Relaxed point defects in Ir3Al5 (C2/c)

Each is one defect in a periodic cell, named by the atoms that it adds and removes. Nearby atoms may have rearranged, and its site needn't be the most stable one. Unless it was free, the lattice is the bulk crystal's, which may come from another functional.

One Al vacancy (Al39Ir24), relaxed in r2SCAN:
63
Lattice="-10.2061 0 0.0127 -2.0645 9.1258 5.0094 2.0645 9.1258 -5.0094" pbc="T T T"
Al -6.253 8.709 -4.037
Al -3.574 9.212 -3.753
Ir -8.657 9.426 -3.708
Al -0.906 8.717 -3.393
Ir -0.275 6.239 -2.951
Ir -5.442 10.808 -2.96
Al 0.004 11.125 -2.57
Al -5.087 6.548 -2.522
Al -3.069 11.676 -2.433
Al -8.057 7.313 -2.281
Ir -2.714 7.462 -2.07
Ir -7.84 12.003 -2.147
Al -2.158 4.987 -1.667
Al -2.164 14.107 -1.608
Al 0.515 4.471 -1.25
Ir 0.42 8.837 -1.263
Al -4.713 9.021 -1.283
Al 0.516 13.592 -1.253
Ir -4.581 4.208 -1.233
Ir -4.603 13.327 -1.236
Al -7.026 4.944 -0.858
Al -7.025 14.06 -0.876
Al -1.982 9.533 -0.838
Ir -1.368 2.923 -0.466
Ir -6.47 16.582 -0.469
Ir -1.355 12.019 -0.434
Ir -6.343 7.304 -0.339
Al -6.171 11.528 -0.208
Al -1.022 7.128 -0.069
Al -6.14 2.551 -0.001
Al -9.174 11.124 -0.036
Al -0.965 16.242 0.002
Al -9.222 1.985 0.107
Al -3.988 6.576 0.063
Al -4.104 15.707 0.077
Ir -8.864 6.247 0.444
Ir -3.784 10.791 0.449
Ir -3.76 1.677 0.46
Ir -8.807 15.324 0.485
Al -8.168 8.749 0.609
Al -3.191 4.143 0.889
Al -3.186 13.281 0.876
Al -0.52 4.673 1.246
Ir -5.597 4.91 1.279
Al -5.588 9.18 1.262
Ir -10.692 9.49 1.273
Al -10.692 13.794 1.294
Ir -5.635 14.019 1.254
Al -8.036 4.173 1.639
Al -2.904 8.724 1.679
Al -8.037 13.227 1.651
Ir -7.512 10.751 1.952
Ir -2.385 6.227 2.063
Al -7.145 6.606 2.441
Al -2.04 11.146 2.445
Al -10.201 7.126 2.532
Al -5.157 11.671 2.526
Ir -4.763 7.472 3.006
Ir -9.881 12.001 3.001
Al -9.286 9.522 3.359
Ir -11.706 8.767 3.792
Al -6.641 9.057 3.761
Al -3.927 9.55 4.196
